Relaxed structures from a DFT study of interstitial H in amorphous In-Ga-Zn oxide (In:Ga:Zn = 3:1:1)

They can include metastable forms and reference structures, such as a clean host or a free molecule. Learned potentials proposed many of the starting structures, and made any amorphous part.

A periodic cell (Ga14HIn42O98Zn14, charge +1), relaxed in HSE06:
169
Lattice="13.0419 0 0 0 13.0419 0 0 0 13.0419" pbc="T T T"
In 4.796 0.801 0.009
O 3.064 4.256 0.091
In 7.942 12.547 0.118
O 1.673 6.886 0.247
In 6.878 9.626 0.382
O 9.937 12.166 0.428
O 9.064 9.443 0.728
O 11.353 1.418 0.802
In 5.035 4.484 0.802
O 7.541 4.415 0.907
In 12.915 5.984 0.881
O 4.988 6.587 0.864
In 3.314 8.155 0.907
O 11.306 4.519 1.006
O 5.645 2.491 1.147
O 6.317 11.558 1.063
O 1.421 2.407 1.218
Ga 9.45 4.832 1.332
In 1.461 11.089 1.301
In 12.504 2.881 1.716
O 3.937 0.478 1.809
O 8.107 0.983 1.779
In 6.946 6.848 1.901
Ga 7.463 2.782 1.952
Zn 2.31 4.043 1.956
O 9.132 6.525 2.085
O 3.306 10.3 2.14
In 9.928 10.692 2.077
O 0.923 12.826 2.307
O 6.661 8.835 2.399
Zn 2.173 1.099 2.491
In 10.105 1.176 2.539
O 9.296 3.335 2.486
O 0.553 4.682 2.472
In 4.834 11.71 2.46
O 4.017 4.249 2.731
H 1.159 7.478 2.775
O 3.01 7.466 2.835
O 0.19 7.329 2.892
O 0.272 10.355 2.917
In 4.754 2.037 3.238
O 10.852 12.295 3.21
O 10.553 9.147 3.397
O 8.322 11.319 3.397
Zn 7.495 0.16 3.587
O 11.65 2.33 3.566
O 6.64 2.751 3.63
O 6.245 5.881 3.584
Zn 9.842 7.379 3.621
O 5.62 0.101 3.826
In 12.841 12.184 3.824
Ga 0.106 5.749 3.919
In 3.468 9.203 3.908
In 4.164 5.958 3.979
O 2.909 1.837 4.078
In 7.112 9.789 4.206
Zn 10.335 3.786 4.318
In 12.416 9.178 4.25
O 5.089 10.508 4.278
O 11.438 5.504 4.492
O 9.07 0.814 4.591
In 6.674 4.322 4.976
O 1.53 5.718 5.1
In 9.783 11.876 5.143
O 8.686 4.087 5.315
O 3.785 7.562 5.336
O 1.969 9.611 5.284
Zn 12.362 1.951 5.396
O 9.565 7.376 5.541
Zn 4.971 12.137 5.455
O 0.325 0.208 5.582
O 4.71 4.616 5.565
O 11.798 11.085 5.561
O 12.814 7.851 5.712
O 6.761 8.416 5.709
O 0.923 2.824 5.936
O 3.108 12.409 5.904
In 2.342 1.289 6.05
O 8.469 10.498 5.959
In 1.828 7.646 6.121
Zn 8.676 5.788 6.243
O 10.884 2.728 6.322
In 11.348 6.618 6.418
In 8.988 1.843 6.477
Ga 1.181 4.507 6.455
Zn 5.046 8.497 6.471
Zn 8.483 8.683 6.615
Ga 2.606 10.803 6.583
O 6.284 12.783 6.644
O 4.164 2.092 6.801
Ga 12.821 11.977 6.881
O 7.032 2.478 6.972
O 7.011 5.559 7.145
Ga 4.194 3.929 7.166
O 4.215 10.184 7.208
O 9.376 12.867 7.207
Zn 7.703 11.692 7.315
Ga 5.69 1.26 7.418
O 12.763 5.217 7.387
O 10.048 5.462 7.608
O 1.071 10.864 7.577
O 2.496 4.389 7.687
O 1.742 7.327 8.12
In 11.203 3.714 8.195
O 4.683 7.727 8.276
O 12.166 12.889 8.308
O 8.372 8.067 8.437
In 7.362 3.944 8.473
O 11.427 7.769 8.522
O 1.9 1.208 8.562
O 9.285 2.794 8.637
O 5.213 4.13 8.68
In 6.571 6.947 8.679
O 6.904 10.878 8.908
Zn 1.636 3.123 8.957
In 13.007 6.485 9.069
O 5.299 0.893 9.188
O 12.731 2.714 9.198
In 4.951 9.901 9.166
In 10.274 12.55 9.18
O 9.985 10.508 9.326
In 9.712 6.582 9.389
Ga 3.079 7.6 9.371
Zn 1.271 10.32 9.461
Ga 0.037 0.898 9.621
Ga 11.154 9.185 9.748
In 3.338 0.249 9.764
O 7.865 5.634 9.869
O 2.974 9.377 9.946
O 11.358 5.269 9.954
O 8.532 0.274 10.094
In 8.162 9.581 10.112
O 1.569 12.104 10.14
Ga 8.743 2.06 10.299
O 6.304 8.43 10.261
In 6.532 12.478 10.313
O 7.091 2.969 10.391
O 12.787 9.533 10.434
O 4.543 11.592 10.431
In 4.811 3.34 10.532
O 2.612 3.847 10.491
O 1.082 6.965 10.648
O 11.429 0.291 10.8
O 3.809 6.674 10.782
O 9.837 8.242 10.816
O 0.821 1.219 11.371
O 3.787 1.676 11.46
O 9.542 3.087 11.589
In 2.258 5.593 11.69
O 7.514 10.859 11.695
In 11.241 4.294 11.8
In 7.813 4.526 11.753
O 5.691 4.831 11.812
In 5.532 7.189 11.86
Zn 3.534 10.459 11.851
Ga 1.232 12.525 11.884
O 6.556 0.555 12.072
In 0.434 8.403 12.061
In 1.857 2.749 12.196
O 0.272 4.415 12.321
O 9.541 5.592 12.499
O 4.766 9.097 12.716
Ga 11.428 13.004 12.655
O 2.795 12.117 12.776
O 7.378 7.527 12.89
In 9.67 7.681 12.919
O 1.89 9.542 12.943
O 12.902 11.857 12.88
O 11.835 7.519 13.02

A periodic cell (Ga14HIn42O98Zn14, charge +1), relaxed in r2SCAN:
169
Lattice="13.0419 0 0 0 13.0419 0 0 0 13.0419" pbc="T T T"
In 4.744 0.592 0.013
In 7.929 12.532 0.14
O 3.057 4.272 0.16
O 1.652 6.988 0.216
In 6.848 9.618 0.415
O 9.962 12.166 0.388
O 11.359 1.462 0.824
In 5.078 4.306 0.772
In 3.089 8.408 0.849
O 9.049 9.447 0.755
O 7.535 4.409 0.941
O 5.123 6.422 0.947
O 11.327 4.554 1.015
In 12.91 6.084 0.978
O 6.168 11.58 1.019
O 1.419 2.317 1.242
O 5.695 2.364 1.159
Ga 9.478 4.808 1.34
In 1.358 11.111 1.316
In 12.515 2.928 1.737
H 4.487 6.741 1.67
O 8.126 0.952 1.782
O 3.885 0.488 1.865
Ga 7.477 2.746 1.969
Zn 2.344 3.977 2.031
In 7.039 6.778 1.979
O 9.18 6.514 2.089
O 3.203 10.206 2.126
In 10.032 10.711 2.051
O 6.629 8.782 2.407
O 9.307 3.325 2.505
O 0.609 4.632 2.493
In 4.728 11.712 2.502
Zn 2.123 1.108 2.572
In 10.111 1.2 2.574
O 3.512 7.366 2.641
O 12.824 10.367 2.559
O 4.086 4.186 2.737
O 12.905 7.187 2.808
O 1.349 12.508 2.812
O 10.854 12.347 3.216
In 4.757 2.008 3.259
O 8.318 11.347 3.335
O 10.38 9.204 3.509
Zn 7.477 0.158 3.589
O 11.681 2.326 3.594
Zn 9.754 7.413 3.636
O 6.674 2.683 3.66
O 6.325 5.809 3.676
O 5.607 0.077 3.872
Ga 0.089 5.735 3.905
In 12.4 8.909 3.879
In 3.615 9.074 3.87
In 12.79 12.06 3.924
O 2.888 1.94 4.113
In 4.222 5.844 4.073
In 7.152 9.802 4.176
O 5.099 10.503 4.253
Zn 10.39 3.747 4.384
O 9.043 0.82 4.601
O 11.488 5.372 4.629
In 6.701 4.204 5.072
O 1.55 5.747 5.073
O 2.001 9.632 5.116
In 9.766 11.877 5.138
O 3.76 7.503 5.334
Zn 12.395 1.935 5.411
O 8.738 3.99 5.38
O 9.527 7.349 5.539
Zn 4.997 12.099 5.495
O 0.37 0.23 5.629
O 4.711 4.521 5.62
O 12.776 7.919 5.626
O 11.751 11.185 5.63
O 6.734 8.397 5.666
O 8.421 10.499 5.948
O 3.151 12.432 5.943
O 0.916 2.854 6.003
In 2.325 1.296 6.056
In 1.77 7.708 6.069
Zn 8.686 5.748 6.221
O 10.923 2.674 6.363
Ga 1.191 4.554 6.45
In 11.351 6.65 6.404
In 8.987 1.857 6.481
Zn 5.041 8.446 6.465
Ga 2.592 10.795 6.48
Zn 8.444 8.671 6.599
O 6.249 12.774 6.73
O 4.105 2.098 6.913
O 6.99 2.504 6.949
Ga 12.823 12.02 6.92
O 7.017 5.534 7.121
O 4.195 10.143 7.133
O 9.348 12.875 7.227
Ga 4.168 3.94 7.252
Zn 7.713 11.697 7.331
Ga 5.665 1.28 7.444
O 12.767 5.252 7.387
O 1.082 10.85 7.527
O 10.039 5.46 7.61
O 2.478 4.47 7.735
O 1.704 7.429 8.084
In 11.214 3.737 8.187
O 4.643 7.701 8.264
O 8.338 8.064 8.416
O 12.181 12.917 8.36
In 7.384 3.942 8.491
O 11.406 7.793 8.468
O 1.837 1.242 8.605
O 9.285 2.787 8.648
O 5.233 4.188 8.726
In 6.534 6.917 8.67
O 6.897 10.882 8.904
Zn 1.625 3.176 8.984
In 13.007 6.521 9.05
In 4.941 9.897 9.106
In 10.269 12.574 9.18
O 5.301 1.007 9.251
O 12.719 2.794 9.28
O 9.946 10.529 9.283
In 9.699 6.596 9.376
Ga 3.028 7.591 9.385
Zn 1.285 10.315 9.402
Ga 0.011 0.971 9.65
In 3.325 0.278 9.744
Ga 11.127 9.213 9.678
O 7.854 5.642 9.878
O 2.981 9.386 9.945
O 11.37 5.33 9.967
O 8.538 0.274 10.13
In 8.14 9.578 10.111
O 6.28 8.433 10.246
O 1.635 12.046 10.174
Ga 8.782 2.062 10.333
In 6.537 12.492 10.312
O 7.119 2.961 10.418
O 12.767 9.571 10.354
O 4.551 11.611 10.379
In 4.862 3.243 10.532
O 2.646 3.837 10.515
O 1.154 7 10.594
O 11.418 0.353 10.813
O 3.803 6.667 10.792
O 9.826 8.27 10.789
O 0.84 1.227 11.371
O 3.778 1.645 11.509
O 9.58 3.107 11.608
In 2.247 5.588 11.72
Zn 3.517 10.483 11.742
O 7.487 10.843 11.721
In 11.29 4.339 11.811
In 7.823 4.537 11.769
O 5.689 4.825 11.821
In 5.523 7.185 11.839
Ga 1.3 12.552 11.889
In 0.37 8.416 11.978
O 6.547 0.555 12.076
In 1.898 2.74 12.229
O 0.325 4.457 12.356
O 9.535 5.6 12.515
Ga 11.424 0.04 12.659
O 4.704 9.052 12.702
O 1.762 9.699 12.806
O 2.889 12.147 12.781
O 7.345 7.513 12.902
O 11.802 7.511 12.923
In 9.651 7.698 12.897
O 12.966 12.033 12.974

A periodic cell (Ga14HIn42O98Zn14, charge +1), relaxed in HSE06:
169
Lattice="13.0419 0 0 0 13.0419 0 0 0 13.0419" pbc="T T T"
O 3.077 4.28 0.106
O 1.646 7.004 0.228
In 7.885 12.532 0.15
In 6.89 9.581 0.418
O 9.901 12.153 0.426
O 9.069 9.423 0.735
O 11.329 1.442 0.848
In 5.072 4.33 0.792
O 7.541 4.372 0.928
In 3.043 8.468 0.875
O 11.333 4.516 1.008
In 12.911 6.061 0.973
O 5.144 6.432 0.963
O 6.28 11.485 1.087
O 1.438 2.356 1.183
O 5.649 2.378 1.17
Ga 9.483 4.784 1.346
In 1.362 11.239 1.305
In 12.528 2.873 1.743
H 4.509 6.787 1.655
O 8.125 0.949 1.798
O 3.869 0.445 1.854
Ga 7.478 2.735 1.972
Zn 2.344 3.995 1.978
In 7.069 6.775 1.972
O 9.187 6.482 2.103
O 3.183 10.307 2.146
In 9.899 10.709 2.09
O 6.738 8.763 2.428
O 9.303 3.312 2.51
O 0.598 4.604 2.481
In 4.792 11.698 2.467
O 0.823 12.863 2.455
Zn 2.121 1.102 2.578
In 10.119 1.159 2.6
O 3.538 7.448 2.631
O 4.063 4.229 2.736
O 12.9 7.136 2.804
O 0.19 10.36 2.834
O 10.843 12.271 3.226
In 4.751 1.994 3.262
O 10.486 9.179 3.418
O 8.295 11.322 3.402
Zn 7.49 0.156 3.618
O 11.664 2.32 3.591
O 6.653 2.69 3.647
Zn 9.789 7.417 3.624
O 6.349 5.808 3.651
O 5.615 0.075 3.818
Ga 0.093 5.688 3.902
In 12.463 8.859 3.864
In 3.551 9.131 3.88
In 12.801 12.076 3.978
O 2.903 1.885 4.105
In 4.266 5.888 4.051
In 7.124 9.777 4.216
O 5.098 10.487 4.232
Zn 10.372 3.747 4.353
O 9.071 0.805 4.616
O 11.502 5.349 4.645
In 6.72 4.212 5.04
O 1.53 5.744 5.085
O 2.018 9.601 5.206
In 9.773 11.871 5.176
O 3.754 7.516 5.306
Zn 12.422 1.965 5.399
O 8.736 4.005 5.369
Zn 4.973 12.12 5.444
O 9.548 7.342 5.528
O 4.776 4.613 5.621
O 12.786 7.913 5.64
O 0.386 0.244 5.656
O 6.725 8.408 5.718
O 11.731 11.278 5.713
O 3.118 12.394 5.826
O 0.955 2.86 5.949
O 8.455 10.471 5.961
In 2.381 1.297 6.111
In 1.779 7.675 6.086
Zn 8.696 5.744 6.236
O 10.933 2.655 6.387
In 11.373 6.639 6.393
In 9.016 1.845 6.495
Ga 1.206 4.541 6.457
Zn 5.006 8.455 6.473
Ga 2.589 10.81 6.519
Zn 8.464 8.65 6.608
O 6.298 12.765 6.611
O 4.279 2.107 6.694
O 7.068 2.484 6.982
Ga 12.823 12.101 6.99
Ga 4.211 3.902 7.192
O 7.049 5.527 7.174
O 4.184 10.158 7.185
O 9.316 12.87 7.246
Zn 7.674 11.654 7.311
Ga 5.734 1.248 7.397
O 12.785 5.24 7.404
O 10.069 5.482 7.604
O 1.078 10.912 7.555
O 2.521 4.394 7.694
O 1.732 7.364 8.091
In 11.204 3.757 8.174
O 4.673 7.696 8.277
O 2.144 1.255 8.351
O 8.354 8.061 8.437
In 7.377 3.922 8.518
O 11.422 7.786 8.496
O 12.136 12.922 8.476
O 9.309 2.799 8.686
O 5.228 4.119 8.709
In 6.564 6.923 8.68
Zn 1.676 3.054 8.931
O 6.898 10.863 8.915
In 13.009 6.507 9.059
In 4.945 9.886 9.134
O 5.355 0.88 9.166
O 12.727 2.785 9.226
In 10.17 12.542 9.176
O 9.942 10.513 9.331
In 9.706 6.591 9.375
Ga 3.058 7.577 9.373
Zn 1.288 10.311 9.407
In 3.378 0.254 9.672
Ga 11.133 9.2 9.702
Ga 12.685 1.063 9.838
O 7.87 5.637 9.89
O 2.982 9.357 9.946
O 11.362 5.316 9.968
In 8.135 9.564 10.127
O 8.496 0.291 10.151
O 1.748 12.024 10.159
O 6.282 8.417 10.262
In 6.528 12.47 10.326
Ga 8.772 2.076 10.356
O 7.103 2.97 10.445
O 12.765 9.581 10.375
O 4.565 11.579 10.405
O 2.586 3.86 10.493
In 4.787 3.365 10.557
O 1.117 7.009 10.613
O 3.8 6.644 10.787
O 9.828 8.252 10.797
O 11.225 0.434 10.883
O 0.81 1.228 11.295
O 3.759 1.683 11.438
O 9.573 3.13 11.62
In 2.221 5.614 11.721
Zn 3.486 10.506 11.742
O 7.497 10.827 11.723
In 11.261 4.379 11.828
In 7.818 4.541 11.772
O 5.687 4.852 11.841
Ga 1.268 12.545 11.816
In 5.492 7.208 11.861
In 0.368 8.428 11.994
O 6.462 0.493 12.114
In 1.847 2.768 12.185
O 0.308 4.474 12.332
O 9.527 5.606 12.535
Ga 11.372 0.004 12.723
O 4.669 9.051 12.727
O 1.723 9.731 12.849
O 12.906 11.982 12.842
O 2.818 12.191 12.785
O 7.335 7.509 12.901
O 11.813 7.5 12.932
In 9.675 7.688 12.893
In 4.658 0.696 13.036

A periodic cell (Ga14HIn42O98Zn14, charge +1), relaxed in r2SCAN:
169
Lattice="13.0419 0 0 0 13.0419 0 0 0 13.0419" pbc="T T T"
In 4.849 0.713 0.035
O 11.76 7.695 0.011
O 3.061 4.275 0.136
In 7.965 12.611 0.062
In 6.854 9.699 0.316
O 9.963 12.212 0.382
O 1.667 6.769 0.605
O 11.405 1.46 0.739
O 9.006 9.497 0.705
In 5.055 4.49 0.79
O 4.996 6.624 0.813
O 7.505 4.454 0.908
In 3.503 8.312 0.937
O 6.205 11.685 0.928
O 11.274 4.556 1.027
O 5.653 2.473 1.148
In 12.661 6.167 1.084
O 1.467 2.383 1.266
Ga 9.416 4.859 1.322
In 1.49 11.051 1.287
H 2.05 6.549 1.479
O 8.118 0.998 1.748
In 12.55 2.944 1.675
O 3.911 0.457 1.832
Ga 7.46 2.793 1.946
In 6.943 6.893 1.899
Zn 2.316 4.017 2.015
O 9.143 6.584 2.033
In 9.909 10.753 2.031
O 3.356 10.253 2.116
O 6.541 8.9 2.334
O 0.929 12.778 2.29
In 10.138 1.196 2.483
O 9.287 3.352 2.468
O 0.584 4.759 2.486
In 4.865 11.714 2.492
Zn 2.155 1.062 2.556
O 4.048 4.24 2.732
O 3.133 7.425 2.792
O 0.292 10.269 2.873
O 12.283 7.134 3.01
In 4.745 2.057 3.237
O 10.874 12.319 3.163
O 8.259 11.379 3.321
O 11.683 2.324 3.522
Zn 10.083 7.423 3.476
O 10.421 9.337 3.497
Zn 7.496 0.226 3.585
O 6.659 2.736 3.639
O 6.279 5.878 3.579
In 12.854 12.111 3.822
O 5.628 0.122 3.859
In 3.473 9.167 3.925
Ga 0.019 5.733 3.973
In 4.187 5.953 4.001
O 2.891 1.874 4.096
In 12.373 9.068 4.16
In 7.136 9.792 4.165
Zn 10.37 3.705 4.34
O 5.09 10.511 4.3
O 9.091 0.826 4.552
O 11.609 5.132 4.876
In 6.697 4.307 5.007
O 1.519 5.778 5.102
In 9.797 11.859 5.082
Zn 12.393 1.953 5.349
O 8.727 3.995 5.328
O 1.974 9.627 5.277
O 9.667 7.327 5.433
O 3.777 7.558 5.375
O 0.377 0.216 5.548
O 11.81 11.113 5.549
Zn 5.003 12.139 5.478
O 4.711 4.612 5.566
O 6.782 8.373 5.657
O 12.819 7.902 5.763
O 8.463 10.476 5.904
O 3.145 12.438 5.917
O 0.912 2.846 5.978
In 2.335 1.31 6.079
Zn 8.765 5.756 6.144
In 1.817 7.671 6.19
O 10.927 2.611 6.367
Zn 5.083 8.512 6.44
In 8.988 1.841 6.45
Ga 1.163 4.545 6.453
In 11.4 6.596 6.475
Zn 8.551 8.625 6.504
Ga 2.623 10.825 6.555
O 6.269 12.786 6.712
O 4.15 2.129 6.829
O 7.018 2.503 6.936
Ga 12.834 12.009 6.855
O 7.074 5.554 7.05
Ga 4.189 3.973 7.186
O 4.234 10.176 7.177
O 9.37 12.849 7.165
Zn 7.731 11.677 7.273
Ga 5.682 1.299 7.419
O 12.813 5.231 7.506
O 10.032 5.436 7.618
O 1.087 10.887 7.551
O 2.493 4.447 7.696
In 11.23 3.701 8.177
O 1.713 7.388 8.24
O 4.677 7.695 8.239
O 12.192 12.933 8.281
In 7.403 3.965 8.442
O 8.405 8.075 8.359
O 11.448 7.751 8.523
O 1.883 1.252 8.568
O 9.295 2.788 8.634
In 6.599 6.948 8.585
O 5.242 4.213 8.677
O 6.919 10.899 8.867
Zn 1.629 3.181 8.97
In 4.986 9.933 9.128
In 10.29 12.579 9.122
O 5.297 1.03 9.221
In 13.023 6.481 9.196
O 9.973 10.529 9.228
O 12.738 2.751 9.276
In 9.717 6.578 9.389
Ga 3.147 7.621 9.376
Zn 1.307 10.326 9.4
Ga 0.04 0.924 9.63
Ga 11.139 9.212 9.657
In 3.336 0.288 9.757
O 7.85 5.66 9.846
O 3.009 9.412 9.941
O 11.349 5.273 9.988
O 8.556 0.278 10.072
In 8.169 9.596 10.055
O 1.602 12.09 10.122
O 6.311 8.427 10.198
Ga 8.76 2.065 10.3
O 12.767 9.626 10.342
In 6.551 12.526 10.271
O 7.111 2.985 10.366
O 4.568 11.642 10.382
In 4.852 3.275 10.496
O 2.628 3.849 10.513
O 11.449 0.303 10.767
O 9.836 8.284 10.781
O 3.701 6.726 10.87
O 0.902 6.966 10.931
O 0.826 1.189 11.4
O 3.791 1.643 11.507
O 9.54 3.073 11.617
O 7.523 10.908 11.641
In 7.817 4.537 11.738
In 11.28 4.246 11.809
O 5.686 4.84 11.781
In 2.177 5.567 11.775
In 5.548 7.158 11.797
Zn 3.541 10.468 11.754
Ga 1.246 12.491 11.867
O 6.6 0.654 12.011
In 0.274 8.617 12.058
In 1.904 2.709 12.23
O 0.283 4.34 12.392
O 9.545 5.604 12.475
O 4.826 9.164 12.601
Ga 11.47 13.026 12.62
O 12.902 11.786 12.837
O 2.801 12.044 12.765
O 7.373 7.553 12.853
In 9.591 7.712 12.886
O 1.909 9.446 12.946

A periodic cell (Ga14HIn42O98Zn14, charge +1), relaxed in HSE06:
169
Lattice="13.0419 0 0 0 13.0419 0 0 0 13.0419" pbc="T T T"
O 3.021 4.256 0.115
In 7.99 12.549 0.118
In 6.909 9.655 0.356
O 9.97 12.178 0.429
O 1.903 6.616 0.521
O 9.097 9.488 0.716
O 11.359 1.439 0.831
In 4.96 4.502 0.787
O 5.019 6.602 0.814
O 7.563 4.449 0.895
O 11.293 4.554 1.016
H 2.333 5.882 0.992
In 12.863 6.031 0.963
In 3.437 8.222 0.97
O 6.289 11.604 0.995
O 5.684 2.538 1.129
O 1.373 2.275 1.254
Ga 9.447 4.87 1.332
In 1.421 10.913 1.327
O 3.984 0.476 1.698
In 12.48 2.928 1.725
O 8.12 1.022 1.758
In 6.923 6.849 1.883
Ga 7.501 2.829 1.95
O 9.099 6.562 2.065
O 3.349 10.172 2.105
In 10.004 10.729 2.076
Zn 2.154 0.87 2.277
O 6.675 8.854 2.366
In 4.794 11.69 2.398
O 9.303 3.383 2.507
Zn 2.298 3.636 2.5
O 0.609 4.574 2.526
In 10.104 1.2 2.57
O 12.865 10.303 2.606
O 4.068 4.271 2.739
O 12.775 7.087 2.789
O 3.273 7.444 2.864
O 1.464 12.33 2.853
In 4.788 2.031 3.14
O 10.884 12.351 3.217
O 8.323 11.386 3.34
O 10.359 9.213 3.5
Zn 7.482 0.192 3.56
O 11.643 2.337 3.575
O 6.657 2.739 3.619
O 6.313 5.879 3.617
Zn 9.642 7.455 3.62
O 5.587 0.121 3.762
O 2.82 2.01 3.789
In 12.354 8.822 3.835
Ga 0.079 5.687 3.914
In 3.55 9.174 3.947
In 12.823 12.016 3.906
In 4.232 5.979 4.032
In 7.155 9.841 4.16
O 5.122 10.544 4.233
Zn 10.346 3.767 4.359
O 9.043 0.85 4.589
O 11.531 5.303 4.719
In 6.679 4.279 4.999
O 1.513 5.786 5.106
O 1.989 9.682 5.216
In 9.791 11.933 5.152
Zn 12.373 1.986 5.395
O 8.69 4.017 5.371
O 3.759 7.573 5.43
Zn 5.012 12.152 5.412
O 9.549 7.34 5.532
O 0.389 0.285 5.567
O 4.711 4.603 5.575
O 12.777 7.936 5.624
O 6.76 8.465 5.663
O 11.765 11.28 5.651
In 2.345 1.342 5.763
O 0.962 2.903 5.839
O 3.154 12.488 5.819
O 8.458 10.541 5.929
In 1.766 7.729 6.111
Zn 8.698 5.749 6.252
O 10.907 2.682 6.388
In 11.377 6.645 6.407
In 8.962 1.888 6.48
Ga 1.164 4.57 6.454
Zn 5.06 8.562 6.459
Ga 2.615 10.893 6.501
Zn 8.494 8.709 6.564
O 6.272 12.822 6.63
O 4.085 2.092 6.743
Ga 12.847 12.125 6.914
O 6.972 2.514 6.954
O 7.012 5.581 7.141
Ga 4.149 3.926 7.165
O 4.206 10.25 7.18
O 9.35 12.92 7.213
Zn 7.707 11.738 7.293
Ga 5.631 1.287 7.39
O 12.785 5.262 7.446
O 1.118 10.986 7.548
O 10.064 5.495 7.619
O 2.47 4.422 7.702
In 11.193 3.749 8.204
O 1.719 7.416 8.156
O 4.713 7.787 8.26
O 8.393 8.113 8.403
O 12.185 12.989 8.359
In 7.326 3.967 8.474
O 11.445 7.802 8.482
O 9.247 2.853 8.633
In 6.601 6.997 8.648
O 5.179 4.113 8.668
O 1.813 1.245 8.764
O 6.906 10.923 8.885
Zn 1.606 3.165 8.967
In 13.012 6.531 9.113
In 4.965 9.974 9.136
O 5.272 0.939 9.174
In 10.288 12.609 9.162
O 12.689 2.807 9.304
Ga 3.135 7.654 9.327
O 9.961 10.568 9.262
In 9.711 6.614 9.384
Zn 1.315 10.364 9.391
Ga 11.127 9.242 9.638
Ga 0.027 0.99 9.705
In 3.329 0.279 9.809
O 7.853 5.679 9.866
O 3.006 9.418 9.943
O 11.352 5.342 9.974
O 8.551 0.323 10.059
In 8.166 9.622 10.085
O 6.313 8.466 10.235
O 1.657 12.048 10.234
Ga 8.735 2.107 10.301
O 12.758 9.64 10.328
In 6.562 12.527 10.285
O 7.077 3.006 10.397
In 4.806 3.34 10.532
O 2.613 3.822 10.509
O 4.586 11.641 10.451
O 11.443 0.308 10.832
O 3.769 6.7 10.76
O 0.977 6.976 10.802
O 9.855 8.301 10.777
O 0.816 1.204 11.48
O 3.818 1.669 11.509
O 9.547 3.135 11.58
In 2.241 5.562 11.639
O 7.544 10.894 11.674
In 11.256 4.34 11.798
In 7.809 4.567 11.753
O 5.673 4.852 11.802
In 5.536 7.206 11.816
Zn 3.557 10.462 11.809
Ga 1.233 12.498 11.939
O 6.692 0.623 12.029
In 0.255 8.549 11.977
In 1.867 2.749 12.271
O 0.271 4.447 12.369
O 9.547 5.636 12.49
Ga 11.442 0.002 12.679
O 4.79 9.122 12.667
O 7.384 7.565 12.855
In 9.648 7.719 12.888
O 2.709 11.924 12.867
In 4.969 0.864 13.03
O 11.826 7.542 12.982
O 1.803 9.303 13.027
O 12.913 11.904 13.001
